Relaxed structures from a DFT study of SiFCH3 adsorbed on Si-terminated C54-TiSi2(111)

They can include metastable forms and reference structures, such as a clean host or a free molecule. Learned potentials proposed many of the starting structures, and made any amorphous part.

A slab (CFH3Si49Ti24), relaxed in rev-vdW-DF2 with the first 30 atoms held:
78
Lattice="11.8869 0 0 -3.2621 11.4608 0 0 0 22.5" pbc="T T F"
Si 0.07 2.651 6
Si 6.014 2.651 6
Si 2.945 6.471 6
Si 8.889 6.471 6
Si -0.123 10.292 6
Si 5.82 10.292 6
Si 3.042 1.896 6.934
Si 8.986 1.896 6.934
Si -0.026 5.716 6.934
Si 5.917 5.716 6.934
Si 2.849 9.536 6.934
Si 8.792 9.536 6.934
Ti 5.072 0.384 7.256
Ti 11.016 0.384 7.256
Ti 2.004 4.204 7.256
Ti 7.947 4.204 7.256
Ti -1.065 8.024 7.256
Ti 4.879 8.024 7.256
Ti -0.968 3.448 8.19
Ti 4.975 3.448 8.19
Ti 1.907 7.269 8.19
Ti 7.85 7.269 8.19
Ti -1.162 11.089 8.19
Ti 4.782 11.089 8.19
Si 1.062 1.936 8.512
Si 7.005 1.936 8.512
Si 3.937 5.757 8.512
Si 9.88 5.757 8.512
Si 0.868 9.577 8.512
Si 6.812 9.577 8.512
Si 9.921 1.23 9.442
Si 3.998 1.218 9.454
Si 0.927 5.032 9.457
Si 6.866 5.034 9.455
Si -2.138 8.845 9.454
Si 3.797 8.847 9.456
Si 2.922 3.457 9.734
Si 8.859 3.466 9.734
Si -0.143 7.274 9.734
Si 5.787 7.271 9.73
Si 2.731 11.099 9.735
Si 8.653 11.091 9.728
Si -0.048 2.695 10.532
Si 5.889 2.701 10.54
Si 2.821 6.518 10.543
Si 8.767 6.51 10.542
Si -0.211 10.359 10.528
Si 5.701 10.352 10.525
Ti 2.002 1.185 11.121
Ti 7.929 1.184 11.139
Ti -1.077 5.003 11.138
Ti 4.867 5.005 11.126
Ti 1.798 8.823 11.136
Ti 7.734 8.813 11.102
Ti 4.92 0.464 11.888
Ti 1.861 4.274 11.893
Ti 7.785 4.28 11.895
Ti -1.198 8.076 11.896
Ti 4.729 8.098 11.9
Ti 10.879 0.456 11.958
Si 9.721 2.766 12.241
Si -2.314 10.352 12.214
Si 3.793 2.756 12.283
Si 0.748 6.567 12.264
Si 6.677 6.583 12.258
Si 3.603 10.402 12.267
Si 6.131 2.623 12.899
Si 0.167 2.653 12.886
Si 3.082 6.433 12.905
Si 9.004 6.463 12.905
Si 0.017 10.247 12.893
Si 5.924 10.269 12.872
Si 8.485 11.347 14.25
H 1.82 1.291 14.981
F 7.896 10.123 15.169
C 1.092 0.627 15.467
H -1.636 11.273 15.979
H 0.55 1.206 16.232

A slab (CFH3Si49Ti24), relaxed in rev-vdW-DF2 with the first 30 atoms held:
78
Lattice="11.8869 0 0 -3.2621 11.4608 0 0 0 22.5" pbc="T T F"
Si 0.07 2.651 6
Si 6.014 2.651 6
Si 2.945 6.471 6
Si 8.889 6.471 6
Si -0.123 10.292 6
Si 5.82 10.292 6
Si 3.042 1.896 6.934
Si 8.986 1.896 6.934
Si -0.026 5.716 6.934
Si 5.917 5.716 6.934
Si 2.849 9.536 6.934
Si 8.792 9.536 6.934
Ti 5.072 0.384 7.256
Ti 11.016 0.384 7.256
Ti 2.004 4.204 7.256
Ti 7.947 4.204 7.256
Ti -1.065 8.024 7.256
Ti 4.879 8.024 7.256
Ti -0.968 3.448 8.19
Ti 4.975 3.448 8.19
Ti 1.907 7.269 8.19
Ti 7.85 7.269 8.19
Ti -1.162 11.089 8.19
Ti 4.782 11.089 8.19
Si 1.062 1.936 8.512
Si 7.005 1.936 8.512
Si 3.937 5.757 8.512
Si 9.88 5.757 8.512
Si 0.868 9.577 8.512
Si 6.812 9.577 8.512
Si 3.979 1.233 9.44
Si 9.938 1.216 9.454
Si 0.924 5.032 9.456
Si 6.869 5.029 9.456
Si -2.154 8.844 9.456
Si 3.809 8.849 9.461
Si 2.916 3.467 9.732
Si 8.863 3.459 9.729
Si -0.157 7.271 9.73
Si 5.801 7.274 9.738
Si 2.703 11.084 9.714
Si 8.674 11.1 9.732
Si -0.054 2.703 10.541
Si 5.891 2.69 10.529
Si 2.828 6.516 10.542
Si 8.759 6.518 10.544
Si -0.242 10.343 10.54
Si 5.732 10.354 10.524
Ti 1.991 1.182 11.144
Ti 7.939 1.18 11.126
Ti -1.077 5.009 11.124
Ti 4.865 4.996 11.133
Ti 1.79 8.816 11.101
Ti 7.739 8.824 11.144
Ti 4.938 0.449 11.909
Ti 10.862 0.466 11.885
Ti 1.852 4.271 11.897
Ti 7.806 4.274 11.892
Ti -1.212 8.092 11.903
Ti 4.742 8.088 11.899
Si 3.795 2.746 12.258
Si 9.744 2.759 12.27
Si 0.746 6.577 12.252
Si 6.683 6.565 12.267
Si -2.343 10.409 12.261
Si 3.601 10.378 12.264
Si 0.192 2.619 12.9
Si 6.121 2.651 12.883
Si 3.088 6.426 12.897
Si 9.022 6.434 12.906
Si -0.042 10.25 12.89
Si 5.933 10.267 12.889
Si 2.018 10.977 14.238
H 2.022 8.502 14.716
C 2.163 9.426 15.291
F 5.396 0.671 15.387
H 3.162 9.405 15.755
H 1.415 9.473 16.097

A slab (CFH3Si49Ti24), relaxed in rev-vdW-DF2 with the first 30 atoms held:
78
Lattice="11.8869 0 0 -3.2621 11.4608 0 0 0 22.5" pbc="T T F"
Si 0.07 2.651 6
Si 6.014 2.651 6
Si 2.945 6.471 6
Si 8.889 6.471 6
Si -0.123 10.292 6
Si 5.82 10.292 6
Si 3.042 1.896 6.934
Si 8.986 1.896 6.934
Si -0.026 5.716 6.934
Si 5.917 5.716 6.934
Si 2.849 9.536 6.934
Si 8.792 9.536 6.934
Ti 5.072 0.384 7.256
Ti 11.016 0.384 7.256
Ti 2.004 4.204 7.256
Ti 7.947 4.204 7.256
Ti -1.065 8.024 7.256
Ti 4.879 8.024 7.256
Ti -0.968 3.448 8.19
Ti 4.975 3.448 8.19
Ti 1.907 7.269 8.19
Ti 7.85 7.269 8.19
Ti -1.162 11.089 8.19
Ti 4.782 11.089 8.19
Si 1.062 1.936 8.512
Si 7.005 1.936 8.512
Si 3.937 5.757 8.512
Si 9.88 5.757 8.512
Si 0.868 9.577 8.512
Si 6.812 9.577 8.512
Si 3.786 8.873 9.44
Si 3.992 1.212 9.456
Si 9.938 1.209 9.457
Si 0.915 5.024 9.455
Si 6.878 5.029 9.461
Si -2.143 8.856 9.454
Si 2.912 3.451 9.73
Si 8.869 3.454 9.738
Si -0.144 7.28 9.732
Si 5.772 7.264 9.715
Si 2.722 11.107 9.732
Si 8.67 11.1 9.729
Si -0.059 2.698 10.544
Si 5.896 2.696 10.541
Si 2.827 6.523 10.54
Si 8.8 6.534 10.524
Si -0.247 10.344 10.541
Si 5.698 10.332 10.529
Ti 1.991 1.189 11.124
Ti 7.933 1.176 11.133
Ti -1.08 5.004 11.144
Ti 4.859 4.995 11.101
Ti 1.798 8.823 11.144
Ti 7.746 8.82 11.126
Ti 4.921 0.451 11.897
Ti 10.874 0.454 11.892
Ti 1.856 4.272 11.903
Ti 7.811 4.269 11.899
Ti -1.218 8.106 11.885
Ti 4.744 8.089 11.909
Si 9.752 2.745 12.267
Si 3.813 2.756 12.252
Si 0.725 6.589 12.263
Si 6.668 6.558 12.267
Si -2.336 10.4 12.27
Si 3.602 10.387 12.257
Si 0.204 2.614 12.906
Si 6.155 2.608 12.896
Si 3.027 6.43 12.889
Si 9.001 6.448 12.888
Si -0.001 10.259 12.9
Si 5.927 10.293 12.883
Si 5.088 7.157 14.24
H 5.092 4.682 14.715
C 5.224 5.606 15.292
F 5.209 8.313 15.387
H 6.218 5.587 15.768
H 4.466 5.651 16.089

A slab (CFH3Si49Ti24), relaxed in rev-vdW-DF2 with the first 30 atoms held:
78
Lattice="11.8869 0 0 -3.2621 11.4608 0 0 0 22.5" pbc="T T F"
Si 0.07 2.651 6
Si 6.014 2.651 6
Si 2.945 6.471 6
Si 8.889 6.471 6
Si -0.123 10.292 6
Si 5.82 10.292 6
Si 3.042 1.896 6.934
Si 8.986 1.896 6.934
Si -0.026 5.716 6.934
Si 5.917 5.716 6.934
Si 2.849 9.536 6.934
Si 8.792 9.536 6.934
Ti 5.072 0.384 7.256
Ti 11.016 0.384 7.256
Ti 2.004 4.204 7.256
Ti 7.947 4.204 7.256
Ti -1.065 8.024 7.256
Ti 4.879 8.024 7.256
Ti -0.968 3.448 8.19
Ti 4.975 3.448 8.19
Ti 1.907 7.269 8.19
Ti 7.85 7.269 8.19
Ti -1.162 11.089 8.19
Ti 4.782 11.089 8.19
Si 1.062 1.936 8.512
Si 7.005 1.936 8.512
Si 3.937 5.757 8.512
Si 9.88 5.757 8.512
Si 0.868 9.577 8.512
Si 6.812 9.577 8.512
Si 9.932 1.232 9.448
Si 4.001 1.216 9.452
Si 0.926 5.035 9.459
Si 6.863 5.035 9.452
Si -2.141 8.845 9.458
Si 3.8 8.848 9.457
Si 2.922 3.454 9.74
Si 8.855 3.461 9.719
Si -0.144 7.277 9.735
Si 5.786 7.271 9.729
Si 2.735 11.095 9.732
Si 8.661 11.096 9.735
Si 5.889 2.697 10.538
Si 2.822 6.518 10.54
Si 8.764 6.513 10.541
Si -0.221 10.342 10.515
Si 5.698 10.344 10.532
Si -0.034 2.695 10.577
Ti 2.016 1.171 11.118
Ti 7.934 1.183 11.13
Ti -1.083 5.006 11.132
Ti 4.866 5 11.127
Ti 1.8 8.822 11.135
Ti 7.74 8.82 11.107
Ti 4.93 0.463 11.881
Ti 10.892 0.459 11.937
Ti 1.854 4.266 11.898
Ti 7.787 4.276 11.885
Ti -1.205 8.08 11.9
Ti 4.73 8.098 11.898
Si 9.736 2.769 12.221
Si 3.784 2.749 12.289
Si 0.743 6.567 12.261
Si 6.679 6.583 12.26
Si -2.358 10.342 12.336
Si 3.609 10.398 12.27
Si 6.126 2.625 12.895
Si 3.077 6.429 12.9
Si 9.007 6.45 12.903
Si 0.006 10.255 12.861
Si 5.942 10.274 12.886
Si 0.161 2.654 12.975
Si 0.184 0.417 14.226
H 2.549 1.192 14.687
C 1.712 0.784 15.265
F 11.016 0.014 15.405
H -1.223 11.32 15.767
H 1.425 1.509 16.043

A slab (CFH3Si49Ti24), relaxed in rev-vdW-DF2 with the first 30 atoms held:
78
Lattice="11.8869 0 0 -3.2621 11.4608 0 0 0 22.5" pbc="T T F"
Si 0.07 2.651 6
Si 6.014 2.651 6
Si 2.945 6.471 6
Si 8.889 6.471 6
Si -0.123 10.292 6
Si 5.82 10.292 6
Si 3.042 1.896 6.934
Si 8.986 1.896 6.934
Si -0.026 5.716 6.934
Si 5.917 5.716 6.934
Si 2.849 9.536 6.934
Si 8.792 9.536 6.934
Ti 5.072 0.384 7.256
Ti 11.016 0.384 7.256
Ti 2.004 4.204 7.256
Ti 7.947 4.204 7.256
Ti -1.065 8.024 7.256
Ti 4.879 8.024 7.256
Ti -0.968 3.448 8.19
Ti 4.975 3.448 8.19
Ti 1.907 7.269 8.19
Ti 7.85 7.269 8.19
Ti -1.162 11.089 8.19
Ti 4.782 11.089 8.19
Si 1.062 1.936 8.512
Si 7.005 1.936 8.512
Si 3.937 5.757 8.512
Si 9.88 5.757 8.512
Si 0.868 9.577 8.512
Si 6.812 9.577 8.512
Si 3.784 8.875 9.435
Si 3.99 1.212 9.458
Si 9.937 1.211 9.458
Si 0.918 5.026 9.454
Si 6.875 5.029 9.459
Si -2.14 8.855 9.453
Si 2.914 3.454 9.731
Si 8.868 3.455 9.739
Si -0.145 7.276 9.73
Si 5.783 7.27 9.715
Si 2.723 11.106 9.733
Si 8.668 11.096 9.731
Si -0.06 2.696 10.543
Si 5.898 2.691 10.541
Si 8.792 6.529 10.529
Si -0.25 10.345 10.539
Si 5.703 10.332 10.538
Si 2.837 6.533 10.556
Ti 1.987 1.185 11.126
Ti 7.931 1.175 11.137
Ti -1.075 5.004 11.142
Ti 4.862 4.988 11.105
Ti 1.786 8.826 11.127
Ti 7.751 8.822 11.119
Ti 10.872 0.447 11.897
Ti 4.924 0.451 11.896
Ti 1.85 4.258 11.906
Ti 7.807 4.269 11.9
Ti -1.212 8.098 11.888
Ti 4.753 8.08 11.908
Si 6.671 6.557 12.226
Si 3.597 10.383 12.243
Si 3.805 2.747 12.254
Si 9.75 2.745 12.266
Si 0.744 6.587 12.253
Si -2.335 10.394 12.272
Si 0.199 2.602 12.905
Si 6.133 2.635 12.903
Si 3.057 6.347 12.907
Si 8.993 6.448 12.893
Si 0.002 10.256 12.897
Si 5.938 10.264 12.893
Si 4.822 7.52 14.324
F 5.53 6.262 15.089
H 3.455 9.286 15.418
C 4.153 8.512 15.77
H 4.983 9.006 16.299
H 3.641 7.85 16.485
